Relaxed structures from a DFT study of gaseous SiClBr3; name: tribromochlorosilane

They can include metastable forms and fragments. An ion may have rearranged or come apart. Learned potentials proposed many of the starting structures.

The cation of SiClBr3 (3 Br, 1 Cl and 1 Si atoms, charge +1, doublet), relaxed in ωB97X-D3(BJ):
5
pbc="F F F"
Si -0.088 -0.006 -0.244
Cl -0.111 1.539 -1.468
Br -0.787 0.512 1.82
Br 1.843 -0.204 0.875
Br -0.856 -1.841 -0.982

The anion of SiClBr3 (3 Br, 1 Cl and 1 Si atoms, charge -1, doublet), relaxed in ωB97X-D3(BJ):
5
pbc="F F F"
Si 0.192 -0.233 -0.083
Cl -0.25 1.462 -1.242
Br -1.04 0.099 1.802
Br 2.361 0.48 0.744
Br -1.264 -1.809 -1.222
